Relaxed structures from a DFT study of the CsCl-type RuSi(110) / 3.3 O atoms per nm² / CsCl-type RuSi(110) junction

They can include metastable forms and reference structures, such as a clean host or a free molecule. Learned potentials proposed many of the starting structures, and made any amorphous part.

The stack (2 O, 49 Ru and 49 Si atoms), relaxed in r2SCAN under constraints:
100
Lattice="7.1371 0 0 2.379 8.4111 0 0 0 32" pbc="T T F"
Si 3.569 0 6.5
Ru 5.948 0.841 6.5
Si 1.19 1.682 6.5
Ru 3.569 2.523 6.5
Si 5.948 3.364 6.5
Ru 1.19 4.206 6.5
Si 3.569 5.047 6.5
Ru 5.948 5.888 6.5
Si 8.327 6.729 6.5
Ru 3.569 7.57 6.5
Si 0 0 8.56
Ru 2.379 0.841 8.56
Si 4.758 1.682 8.56
Ru 7.137 2.523 8.56
Si 2.379 3.364 8.56
Ru 4.758 4.206 8.56
Si 7.137 5.047 8.56
Ru 2.379 5.888 8.56
Si 4.758 6.729 8.56
Ru 7.137 7.57 8.56
Si 3.549 0.006 10.627
Ru 5.948 0.842 10.602
Si 1.188 1.68 10.607
Ru 3.575 2.54 10.626
Si 5.965 3.354 10.638
Ru 1.199 4.2 10.608
Si 3.568 5.046 10.613
Ru 5.933 5.861 10.594
Si 8.33 6.729 10.608
Ru 3.567 7.58 10.592
Ru 2.391 0.831 12.641
Si 4.724 1.674 12.647
Ru 7.118 2.541 12.646
Ru 2.411 5.906 12.621
Ru 7.135 7.531 12.586
Si 0.015 0.038 12.74
Ru 4.771 4.228 12.711
Si 7.122 5.052 12.675
Si 4.746 6.757 12.673
Si 2.345 3.325 12.76
Si 5.913 3.101 14.627
Si 3.449 0.059 14.718
Ru 5.765 0.729 14.681
Ru 1.238 4.35 14.663
Si 3.563 5.09 14.727
Ru 5.924 6.027 14.716
Si 8.315 6.707 14.736
Ru 3.591 2.574 14.778
Ru 3.507 7.528 14.765
O 6.704 3.639 16.035
Si 7.056 0.091 16.678
Ru 2.511 0.736 16.823
Si 4.717 1.624 16.812
Si 2.449 3.424 16.782
Si 4.733 6.74 16.806
Ru 7.175 7.53 16.845
Ru 4.678 4.271 16.864
Si 7.17 5.095 16.885
Ru 2.349 5.892 16.851
O 0.619 1.63 17.004
Si 0.973 1.762 18.716
Si 3.478 0.003 18.883
Ru 3.447 2.533 18.885
Si 5.851 3.36 18.913
Ru 8.234 4.222 18.88
Si 3.495 5.055 18.869
Ru 5.877 5.904 18.888
Si 8.283 6.766 18.892
Ru 3.495 7.61 18.881
Ru 5.781 0.855 18.97
Si 7.059 0.015 20.941
Si 2.293 3.362 20.941
Ru 4.667 4.221 20.941
Si 7.059 5.056 20.945
Si 4.672 6.756 20.943
Ru 2.292 0.854 20.962
Si 4.654 1.693 20.96
Ru 7.049 2.543 20.953
Ru 2.303 5.906 20.954
Ru 7.041 7.553 20.979
Si 3.479 0.011 23
Ru 5.859 0.853 23
Si 1.1 1.694 23
Ru 3.479 2.535 23
Si 5.859 3.376 23
Ru 8.238 4.217 23
Si 3.479 5.058 23
Ru 5.859 5.899 23
Si 8.238 6.74 23
Ru 3.479 7.581 23
Si 7.048 0.011 25.06
Ru 2.29 0.853 25.06
Si 4.669 1.694 25.06
Ru 7.048 2.535 25.06
Si 2.29 3.376 25.06
Ru 4.669 4.217 25.06
Si 7.048 5.058 25.06
Ru 2.29 5.899 25.06
Si 4.669 6.74 25.06
Ru 7.048 7.581 25.06

The stack (2 O, 48 Ru and 48 Si atoms), relaxed in r2SCAN under constraints:
98
Lattice="7.1371 0 0 2.379 8.4111 0 0 0 32" pbc="T T F"
Si 3.569 0 6.5
Ru 5.948 0.841 6.5
Si 1.19 1.682 6.5
Ru 3.569 2.523 6.5
Si 5.948 3.364 6.5
Ru 1.19 4.206 6.5
Si 3.569 5.047 6.5
Ru 5.948 5.888 6.5
Si 8.327 6.729 6.5
Ru 3.569 7.57 6.5
Si 0 0 8.56
Ru 2.379 0.841 8.56
Si 4.758 1.682 8.56
Ru 7.137 2.523 8.56
Si 2.379 3.364 8.56
Ru 4.758 4.206 8.56
Si 7.137 5.047 8.56
Ru 2.379 5.888 8.56
Si 4.758 6.729 8.56
Ru 7.137 7.57 8.56
Ru 5.943 0.828 10.6
Si 1.214 1.661 10.622
Ru 3.579 2.532 10.576
Si 5.943 3.352 10.612
Ru 8.31 4.198 10.595
Si 3.566 5.056 10.623
Ru 5.96 5.911 10.604
Ru 3.574 7.566 10.601
Si 5.97 8.41 10.643
Si 8.314 6.743 10.651
Ru 2.387 0.876 12.606
Ru 7.096 2.469 12.629
Si 2.394 3.362 12.61
Ru 4.782 4.207 12.599
Ru 2.412 5.841 12.614
Si 0.005 0.001 12.703
Si 7.184 5.065 12.69
Si 4.779 6.774 12.728
Ru 7.2 7.559 12.707
Si 4.81 1.581 12.835
Ru 3.574 2.628 14.647
Si 1.29 1.593 14.691
Si 5.937 3.345 14.658
Ru 1.151 4.04 14.657
Si 3.563 5.069 14.651
Ru 5.925 5.766 14.67
Ru 3.563 7.577 14.667
Si 8.337 7.776 14.951
O 7.589 6.674 15.977
O 5.823 0.667 16.074
Si 4.534 1.615 16.576
Ru 2.372 0.764 16.743
Si 2.343 3.303 16.722
Si 7.161 4.987 16.673
Ru 2.433 5.717 16.712
Si 4.675 6.732 16.698
Ru 7.155 2.446 16.758
Ru 4.808 4.105 16.765
Si 1.214 1.524 18.701
Si 5.959 3.265 18.748
Si 3.582 4.97 18.72
Ru 6.004 5.836 18.73
Si 5.989 8.307 18.693
Ru 5.959 0.758 18.844
Ru 3.589 2.431 18.771
Ru 1.193 4.119 18.766
Si 8.385 6.66 18.785
Ru 3.595 7.459 18.815
Ru 2.4 0.758 20.821
Si 4.787 1.571 20.797
Ru 7.162 2.444 20.837
Si 2.387 3.266 20.8
Ru 4.779 4.115 20.81
Si 7.149 4.957 20.804
Ru 2.389 5.777 20.829
Si 4.764 6.649 20.787
Ru 7.142 7.46 20.832
Si 2.384 8.321 20.819
Ru 5.965 0.745 22.864
Si 1.207 1.586 22.864
Ru 3.586 2.427 22.864
Si 5.965 3.268 22.864
Ru 1.207 4.109 22.864
Si 3.586 4.95 22.864
Ru 5.965 5.791 22.864
Si 8.344 6.633 22.864
Ru 3.586 7.474 22.864
Si 5.965 8.315 22.864
Ru 2.397 0.745 24.924
Si 4.776 1.586 24.924
Ru 7.155 2.427 24.924
Si 2.397 3.268 24.924
Ru 4.776 4.109 24.924
Si 7.155 4.95 24.924
Ru 2.397 5.791 24.924
Si 4.776 6.633 24.924
Ru 7.155 7.474 24.924
Si 2.397 8.315 24.924

The stack (2 O, 48 Ru and 48 Si atoms), relaxed in r2SCAN under constraints:
98
Lattice="7.1371 0 0 2.379 8.4111 0 0 0 32" pbc="T T F"
Si 3.569 0 6.5
Ru 5.948 0.841 6.5
Si 1.19 1.682 6.5
Ru 3.569 2.523 6.5
Si 5.948 3.364 6.5
Ru 1.19 4.206 6.5
Si 3.569 5.047 6.5
Ru 5.948 5.888 6.5
Si 8.327 6.729 6.5
Ru 3.569 7.57 6.5
Si 0 0 8.56
Ru 2.379 0.841 8.56
Si 4.758 1.682 8.56
Ru 7.137 2.523 8.56
Si 2.379 3.364 8.56
Ru 4.758 4.206 8.56
Si 7.137 5.047 8.56
Ru 2.379 5.888 8.56
Si 4.758 6.729 8.56
Ru 7.137 7.57 8.56
Si 3.574 0.001 10.628
Ru 5.952 0.848 10.595
Si 1.19 1.676 10.622
Ru 3.559 2.525 10.587
Si 5.943 3.363 10.614
Ru 8.313 4.204 10.613
Si 3.564 5.054 10.644
Ru 5.945 5.887 10.573
Si 8.333 6.72 10.607
Ru 3.564 7.572 10.599
Ru 2.365 0.853 12.633
Ru 4.794 4.188 12.601
Ru 2.408 5.872 12.64
Ru 7.108 7.582 12.595
Ru 7.124 2.48 12.676
Si 2.414 3.363 12.681
Si 7.19 5.074 12.739
Si 4.742 6.735 12.688
Si 9.482 8.372 12.702
Si 4.833 1.618 12.782
Ru 3.575 2.567 14.621
Si 6.104 8.382 14.62
Si 1.182 1.668 14.743
Si 5.923 3.345 14.743
Ru 1.184 4.138 14.708
Si 3.531 5.103 14.717
Ru 5.9 5.806 14.669
Ru 3.761 7.591 14.747
O 6.939 0.677 15.456
O 4.597 0.017 16.056
Si 7.201 5.034 16.704
Si 8.527 8.199 16.657
Ru 2.615 0.879 16.781
Ru 7.289 2.53 16.829
Si 2.489 3.313 16.762
Ru 4.788 4.22 16.762
Ru 2.383 5.92 16.792
Si 4.731 6.682 16.782
Si 1.296 1.613 18.748
Si 5.979 3.325 18.734
Si 3.692 0.03 18.813
Ru 1.227 4.221 18.825
Si 3.599 5.054 18.763
Ru 6.039 5.906 18.77
Si 8.385 6.743 18.791
Ru 3.689 7.551 18.845
Ru 6.064 0.808 18.868
Ru 3.628 2.558 18.875
Si 0.082 0.009 20.843
Si 4.841 1.697 20.848
Si 2.457 3.364 20.829
Si 4.827 6.74 20.831
Ru 2.463 0.84 20.883
Ru 7.223 2.531 20.887
Ru 4.854 4.227 20.872
Si 7.211 5.044 20.854
Ru 2.452 5.885 20.873
Ru 7.205 7.559 20.873
Si 3.649 0.006 22.912
Ru 6.028 0.847 22.912
Si 1.27 1.688 22.912
Ru 3.649 2.53 22.912
Si 6.028 3.371 22.912
Ru 1.27 4.212 22.912
Si 3.649 5.053 22.912
Ru 6.028 5.894 22.912
Si 8.407 6.735 22.912
Ru 3.649 7.576 22.912
Si 0.08 0.006 24.972
Ru 2.459 0.847 24.972
Si 4.838 1.688 24.972
Ru 7.217 2.53 24.972
Si 2.459 3.371 24.972
Ru 4.838 4.212 24.972
Si 7.217 5.053 24.972
Ru 2.459 5.894 24.972
Si 4.838 6.735 24.972
Ru 7.217 7.576 24.972

The stack (2 O, 47 Ru and 47 Si atoms), relaxed in r2SCAN under constraints:
96
Lattice="7.1371 0 0 2.379 8.4111 0 0 0 32" pbc="T T F"
Si 3.569 0 6.5
Ru 5.948 0.841 6.5
Si 1.19 1.682 6.5
Ru 3.569 2.523 6.5
Si 5.948 3.364 6.5
Ru 1.19 4.206 6.5
Si 3.569 5.047 6.5
Ru 5.948 5.888 6.5
Si 8.327 6.729 6.5
Ru 3.569 7.57 6.5
Si 0 0 8.56
Ru 2.379 0.841 8.56
Si 4.758 1.682 8.56
Ru 7.137 2.523 8.56
Si 2.379 3.364 8.56
Ru 4.758 4.206 8.56
Si 7.137 5.047 8.56
Ru 2.379 5.888 8.56
Si 4.758 6.729 8.56
Ru 7.137 7.57 8.56
Ru 5.945 0.831 10.6
Si 1.197 1.663 10.628
Ru 3.586 2.542 10.585
Si 5.946 3.361 10.622
Ru 8.311 4.19 10.604
Si 3.568 5.064 10.623
Ru 5.963 5.909 10.571
Si 8.31 6.744 10.648
Ru 3.566 7.566 10.588
Si 5.972 8.401 10.645
Ru 2.364 0.879 12.588
Si 2.38 3.362 12.628
Ru 4.803 4.243 12.603
Ru 2.41 5.856 12.61
Ru 7.121 7.529 12.641
Ru 7.075 2.452 12.659
Si 7.204 5.01 12.728
Si 4.709 6.792 12.706
Si 9.475 8.398 12.75
Si 4.743 1.639 12.781
Ru 3.614 2.644 14.623
Si 5.949 3.45 14.641
Si 1.359 1.654 14.697
Ru 8.274 4.093 14.679
Si 3.543 5.071 14.713
Ru 5.917 5.894 14.667
Ru 3.553 7.646 14.674
O 7.211 7.595 14.774
Si 8.578 7.745 15.665
O 5.848 0.719 16.589
Si 4.517 1.755 16.566
Ru 2.407 0.795 16.705
Ru 4.933 4.168 16.724
Si 7.229 4.935 16.674
Ru 2.365 5.822 16.691
Si 4.719 6.803 16.663
Si 1.277 1.643 18.577
Si 3.586 4.987 18.638
Si 8.394 6.716 18.645
Si 6.052 3.289 18.671
Ru 6.062 5.915 18.686
Si 5.999 8.378 18.684
Ru 6.06 0.791 18.814
Ru 3.694 2.465 18.767
Ru 1.211 4.147 18.777
Ru 3.645 7.484 18.783
Si 4.837 1.637 20.736
Si 7.214 5 20.735
Si 4.819 6.692 20.735
Ru 2.444 0.808 20.781
Ru 7.2 2.476 20.815
Si 2.439 3.31 20.753
Ru 4.841 4.194 20.762
Ru 2.438 5.835 20.8
Ru 7.198 7.518 20.798
Si 2.449 8.373 20.761
Ru 6.015 0.8 22.816
Si 1.257 1.641 22.816
Ru 3.636 2.482 22.816
Si 6.015 3.324 22.816
Ru 1.257 4.165 22.816
Si 3.636 5.006 22.816
Ru 6.015 5.847 22.816
Si 8.394 6.688 22.816
Ru 3.636 7.529 22.816
Si 6.015 8.37 22.816
Ru 2.446 0.8 24.876
Si 4.825 1.641 24.876
Ru 7.204 2.482 24.876
Si 2.446 3.324 24.876
Ru 4.825 4.165 24.876
Si 7.204 5.006 24.876
Ru 2.446 5.847 24.876
Si 4.825 6.688 24.876
Ru 7.204 7.529 24.876
Si 2.446 8.37 24.876

One of the parted halves (2 O, 24 Ru and 24 Si atoms), relaxed in r2SCAN with the first 20 atoms held:
50
Lattice="7.1371 0 0 2.379 8.4111 0 0 0 32" pbc="T T F"
Si 3.569 0 6.5
Ru 5.948 0.841 6.5
Si 1.19 1.682 6.5
Ru 3.569 2.523 6.5
Si 5.948 3.364 6.5
Ru 1.19 4.206 6.5
Si 3.569 5.047 6.5
Ru 5.948 5.888 6.5
Si 8.327 6.729 6.5
Ru 3.569 7.57 6.5
Si 0 0 8.56
Ru 2.379 0.841 8.56
Si 4.758 1.682 8.56
Ru 7.137 2.523 8.56
Si 2.379 3.364 8.56
Ru 4.758 4.206 8.56
Si 7.137 5.047 8.56
Ru 2.379 5.888 8.56
Si 4.758 6.729 8.56
Ru 7.137 7.57 8.56
Si 3.562 0.011 10.626
Ru 5.953 0.861 10.585
Ru 3.56 2.513 10.605
Si 5.946 3.346 10.62
Ru 8.312 4.187 10.607
Si 3.591 5.038 10.609
Ru 5.953 5.886 10.605
Si 8.317 6.758 10.622
Ru 3.585 7.578 10.595
Si 1.184 1.668 10.657
Ru 4.768 4.169 12.619
Ru 2.408 5.885 12.567
Ru 7.185 7.611 12.613
Ru 2.318 0.867 12.666
Ru 7.075 2.468 12.703
Si 2.389 3.378 12.65
Si 7.133 5.047 12.669
Si 4.76 6.779 12.713
Si 9.497 8.406 12.741
Si 4.727 1.647 12.763
Ru 1.238 4.233 14.578
Ru 5.919 5.87 14.573
Si 8.325 6.674 14.611
Ru 3.545 2.583 14.673
Si 3.578 5.041 14.704
Ru 3.478 7.485 14.676
Si 1.28 1.841 14.754
Si 6.13 3.561 14.854
O 0.924 0.698 15.838
O 5.205 2.586 15.753

One of the parted halves (2 O, 24 Ru and 24 Si atoms), relaxed in r2SCAN with the first 20 atoms held:
50
Lattice="7.1371 0 0 2.379 8.4111 0 0 0 32" pbc="T T F"
Ru 5.938 0.83 22.887
Si 1.18 1.671 22.887
Ru 3.559 2.512 22.887
Si 5.938 3.353 22.887
Ru 8.317 4.194 22.887
Si 3.559 5.035 22.887
Ru 5.938 5.877 22.887
Si 8.317 6.718 22.887
Ru 3.559 7.559 22.887
Si 5.938 8.4 22.887
Ru 2.37 0.83 24.947
Si 4.749 1.671 24.947
Ru 7.128 2.512 24.947
Si 2.37 3.353 24.947
Ru 4.749 4.194 24.947
Si 7.128 5.035 24.947
Ru 2.37 5.877 24.947
Si 4.749 6.718 24.947
Ru 7.128 7.559 24.947
Si 9.507 8.4 24.947
O 6.837 6.304 15.652
O 4.234 6.113 15.802
Si 5.497 6.975 16.424
Si 7.241 5.049 16.712
Ru 2.487 0.904 16.774
Si 4.762 1.733 16.809
Ru 7.162 2.658 16.827
Si 2.313 3.395 16.786
Ru 4.635 4.146 16.831
Ru 2.465 5.779 16.854
Si 1.14 1.631 18.689
Si 5.922 3.364 18.736
Si 8.316 6.748 18.65
Si 5.951 8.372 18.666
Ru 5.882 0.809 18.819
Si 3.558 5.036 18.802
Ru 5.95 5.916 18.758
Ru 3.545 2.516 18.865
Ru 8.304 4.227 18.889
Ru 3.57 7.578 18.858
Si 4.758 1.645 20.817
Si 2.357 3.348 20.844
Ru 4.764 4.208 20.847
Si 7.119 5.054 20.834
Si 4.736 6.743 20.804
Si 2.389 8.388 20.812
Ru 2.379 0.844 20.872
Ru 7.12 2.5 20.854
Ru 2.374 5.879 20.867
Ru 7.127 7.541 20.854

One of the parted halves (1 O, 24 Ru and 24 Si atoms), relaxed in r2SCAN with the first 20 atoms held:
49
Lattice="7.1371 0 0 2.379 8.4111 0 0 0 32" pbc="T T F"
Si 3.569 0 6.5
Ru 5.948 0.841 6.5
Si 1.19 1.682 6.5
Ru 3.569 2.523 6.5
Si 5.948 3.364 6.5
Ru 1.19 4.206 6.5
Si 3.569 5.047 6.5
Ru 5.948 5.888 6.5
Si 8.327 6.729 6.5
Ru 3.569 7.57 6.5
Si 0 0 8.56
Ru 2.379 0.841 8.56
Si 4.758 1.682 8.56
Ru 7.137 2.523 8.56
Si 2.379 3.364 8.56
Ru 4.758 4.206 8.56
Si 7.137 5.047 8.56
Ru 2.379 5.888 8.56
Si 4.758 6.729 8.56
Ru 7.137 7.57 8.56
Si 3.574 0.016 10.63
Ru 5.945 0.849 10.586
Ru 3.549 2.511 10.599
Si 5.952 3.341 10.61
Ru 8.306 4.196 10.6
Si 3.577 5.045 10.59
Ru 5.954 5.913 10.581
Si 8.307 6.756 10.625
Ru 3.577 7.583 10.616
Si 1.207 1.662 10.659
Ru 4.784 4.201 12.541
Ru 2.394 5.866 12.581
Ru 7.185 7.585 12.632
Ru 2.361 0.855 12.704
Ru 7.106 2.444 12.657
Si 2.408 3.383 12.687
Si 7.12 5.035 12.663
Si 4.751 6.77 12.732
Si 9.505 8.391 12.734
Si 4.777 1.638 12.861
Ru 8.271 4.207 14.599
Ru 5.891 5.847 14.58
Si 8.292 6.644 14.642
Ru 3.657 2.748 14.653
Si 5.975 3.461 14.674
Si 3.464 5.094 14.722
Ru 3.444 7.49 14.689
Si 1.383 1.854 14.789
O 0.949 0.708 15.844

One of the parted halves (1 O, 24 Ru and 24 Si atoms), relaxed in r2SCAN with the first 20 atoms held:
49
Lattice="7.1371 0 0 2.379 8.4111 0 0 0 32" pbc="T T F"
Ru 5.938 0.83 22.887
Si 1.18 1.671 22.887
Ru 3.559 2.512 22.887
Si 5.938 3.353 22.887
Ru 8.317 4.194 22.887
Si 3.559 5.035 22.887
Ru 5.938 5.877 22.887
Si 8.317 6.718 22.887
Ru 3.559 7.559 22.887
Si 5.938 8.4 22.887
Ru 2.37 0.83 24.947
Si 4.749 1.671 24.947
Ru 7.128 2.512 24.947
Si 2.37 3.353 24.947
Ru 4.749 4.194 24.947
Si 7.128 5.035 24.947
Ru 2.37 5.877 24.947
Si 4.749 6.718 24.947
Ru 7.128 7.559 24.947
Si 9.507 8.4 24.947
O 4.99 7.692 15.606
Si 2.473 3.308 16.723
Si 4.556 6.547 16.662
Ru 2.49 0.911 16.757
Si 4.781 1.757 16.805
Ru 4.803 4.193 16.848
Si 7.1 4.937 16.772
Ru 2.28 5.653 16.794
Ru 7.183 2.552 16.868
Si 8.295 6.763 18.584
Si 3.568 0.009 18.712
Si 1.185 1.63 18.717
Ru 3.574 7.547 18.746
Ru 5.886 0.816 18.815
Si 5.953 3.365 18.784
Si 3.528 5.018 18.759
Ru 5.965 5.958 18.79
Ru 3.541 2.536 18.866
Ru 8.288 4.202 18.906
Ru 2.361 0.818 20.831
Si 4.766 1.645 20.822
Ru 4.769 4.204 20.847
Si 7.123 5.06 20.837
Ru 2.389 5.889 20.848
Si 4.729 6.739 20.788
Si 9.499 8.384 20.817
Ru 7.12 2.487 20.866
Si 2.36 3.356 20.857
Ru 7.129 7.551 20.861

One of the parted halves (2 O, 24 Ru and 24 Si atoms), relaxed in r2SCAN with the first 20 atoms held:
50
Lattice="7.1371 0 0 2.379 8.4111 0 0 0 32" pbc="T T F"
Si 3.569 0 6.5
Ru 5.948 0.841 6.5
Si 1.19 1.682 6.5
Ru 3.569 2.523 6.5
Si 5.948 3.364 6.5
Ru 1.19 4.206 6.5
Si 3.569 5.047 6.5
Ru 5.948 5.888 6.5
Si 8.327 6.729 6.5
Ru 3.569 7.57 6.5
Si 0 0 8.56
Ru 2.379 0.841 8.56
Si 4.758 1.682 8.56
Ru 7.137 2.523 8.56
Si 2.379 3.364 8.56
Ru 4.758 4.206 8.56
Si 7.137 5.047 8.56
Ru 2.379 5.888 8.56
Si 4.758 6.729 8.56
Ru 7.137 7.57 8.56
Ru 5.943 0.831 10.584
Si 1.217 1.652 10.639
Ru 3.567 2.504 10.594
Si 5.957 3.355 10.597
Ru 1.195 4.198 10.552
Si 3.565 5.052 10.594
Ru 5.961 5.904 10.583
Si 8.306 6.758 10.632
Ru 3.577 7.572 10.604
Si 3.539 0.025 10.668
Ru 4.739 4.216 12.54
Ru 7.077 2.55 12.559
Ru 2.363 5.861 12.558
Ru 7.165 7.599 12.642
Ru 2.339 0.866 12.673
Si 2.419 3.346 12.706
Si 7.145 5.033 12.677
Si 7.124 0.045 12.782
Si 4.772 1.676 12.807
Si 4.751 6.771 12.803
Ru 1.268 4.245 14.597
Si 3.616 5.012 14.613
Ru 5.949 5.704 14.626
Si 8.275 6.648 14.614
Ru 3.645 2.622 14.699
Si 6.023 3.256 14.672
Ru 3.343 7.466 14.692
Si 1.124 1.191 15.646
O 7.115 2.432 15.738
O 2.51 1.845 16.136

One of the parted halves (24 Ru and 24 Si atoms), relaxed in r2SCAN with the first 20 atoms held:
48
Lattice="7.1371 0 0 2.379 8.4111 0 0 0 32" pbc="T T F"
Ru 5.938 0.83 22.887
Si 1.18 1.671 22.887
Ru 3.559 2.512 22.887
Si 5.938 3.353 22.887
Ru 8.317 4.194 22.887
Si 3.559 5.035 22.887
Ru 5.938 5.877 22.887
Si 8.317 6.718 22.887
Ru 3.559 7.559 22.887
Si 5.938 8.4 22.887
Ru 2.37 0.83 24.947
Si 4.749 1.671 24.947
Ru 7.128 2.512 24.947
Si 2.37 3.353 24.947
Ru 4.749 4.194 24.947
Si 7.128 5.035 24.947
Ru 2.37 5.877 24.947
Si 4.749 6.718 24.947
Ru 7.128 7.559 24.947
Si 9.507 8.4 24.947
Si 2.419 3.374 16.694
Si 7.159 4.87 16.731
Si 4.61 6.773 16.712
Ru 2.447 0.843 16.819
Si 4.74 1.755 16.759
Ru 4.785 4.277 16.823
Ru 2.311 5.761 16.846
Ru 7.142 2.501 16.854
Si 1.177 1.616 18.712
Si 5.935 3.366 18.74
Si 8.333 6.742 18.701
Si 5.966 8.397 18.697
Ru 5.892 0.812 18.828
Ru 3.56 2.539 18.832
Si 3.541 5.031 18.756
Ru 5.993 5.947 18.786
Ru 3.568 7.548 18.832
Ru 8.293 4.174 18.884
Ru 2.377 0.839 20.843
Si 4.762 1.653 20.811
Si 2.366 3.347 20.848
Ru 4.765 4.209 20.836
Si 7.127 5.05 20.832
Si 4.744 6.735 20.795
Si 9.499 8.394 20.835
Ru 7.118 2.495 20.871
Ru 2.376 5.871 20.856
Ru 7.13 7.548 20.865

One of the parted halves (24 Ru and 24 Si atoms), relaxed in r2SCAN with the first 20 atoms held:
48
Lattice="7.1371 0 0 2.379 8.4111 0 0 0 32" pbc="T T F"
Si 3.569 0 6.5
Ru 5.948 0.841 6.5
Si 1.19 1.682 6.5
Ru 3.569 2.523 6.5
Si 5.948 3.364 6.5
Ru 1.19 4.206 6.5
Si 3.569 5.047 6.5
Ru 5.948 5.888 6.5
Si 8.327 6.729 6.5
Ru 3.569 7.57 6.5
Si 0 0 8.56
Ru 2.379 0.841 8.56
Si 4.758 1.682 8.56
Ru 7.137 2.523 8.56
Si 2.379 3.364 8.56
Ru 4.758 4.206 8.56
Si 7.137 5.047 8.56
Ru 2.379 5.888 8.56
Si 4.758 6.729 8.56
Ru 7.137 7.57 8.56
Si 3.576 0.006 10.612
Ru 5.946 0.852 10.582
Ru 3.563 2.529 10.591
Si 5.948 3.351 10.615
Ru 8.311 4.191 10.611
Si 3.573 5.054 10.599
Ru 5.958 5.905 10.575
Si 8.313 6.748 10.635
Ru 3.562 7.561 10.604
Si 1.194 1.665 10.651
Ru 2.371 0.853 12.615
Ru 4.782 4.227 12.562
Ru 2.378 5.862 12.615
Ru 7.183 7.588 12.618
Si 4.742 1.658 12.746
Ru 7.082 2.455 12.662
Si 2.397 3.369 12.69
Si 7.14 5.034 12.706
Si 4.762 6.783 12.735
Si 7.109 0.003 12.751
Ru 3.629 2.64 14.6
Ru 8.294 4.124 14.623
Ru 5.935 5.898 14.593
Ru 3.493 7.556 14.627
Si 1.33 1.628 14.735
Si 5.919 3.529 14.714
Si 8.336 6.644 14.69
Si 3.517 5.028 14.754

One of the parted halves (2 O, 24 Ru and 24 Si atoms), relaxed in r2SCAN with the first 20 atoms held:
50
Lattice="7.1371 0 0 2.379 8.4111 0 0 0 32" pbc="T T F"
Ru 5.938 0.83 22.887
Si 1.18 1.671 22.887
Ru 3.559 2.512 22.887
Si 5.938 3.353 22.887
Ru 8.317 4.194 22.887
Si 3.559 5.035 22.887
Ru 5.938 5.877 22.887
Si 8.317 6.718 22.887
Ru 3.559 7.559 22.887
Si 5.938 8.4 22.887
Ru 2.37 0.83 24.947
Si 4.749 1.671 24.947
Ru 7.128 2.512 24.947
Si 2.37 3.353 24.947
Ru 4.749 4.194 24.947
Si 7.128 5.035 24.947
Ru 2.37 5.877 24.947
Si 4.749 6.718 24.947
Ru 7.128 7.559 24.947
Si 9.507 8.4 24.947
O 5.007 7.681 15.607
O 5.806 0.88 16.524
Si 4.475 1.833 16.539
Ru 2.371 0.92 16.737
Si 2.286 3.385 16.718
Si 7.131 4.869 16.729
Si 4.562 6.564 16.681
Ru 4.774 4.177 16.839
Ru 2.261 5.74 16.829
Ru 7.151 2.531 16.944
Si 3.537 0.026 18.709
Ru 6.008 5.957 18.75
Si 8.352 6.74 18.716
Ru 5.927 0.791 18.8
Si 1.216 1.633 18.77
Ru 3.55 2.511 18.839
Si 5.938 3.393 18.786
Si 3.522 5.017 18.757
Ru 3.602 7.526 18.779
Ru 8.307 4.196 18.905
Ru 2.368 0.821 20.84
Si 4.767 1.643 20.8
Ru 4.771 4.203 20.826
Si 7.128 5.055 20.844
Si 4.748 6.725 20.788
Si 9.489 8.395 20.795
Ru 7.109 2.48 20.86
Si 2.366 3.349 20.854
Ru 2.389 5.884 20.858
Ru 7.13 7.55 20.852
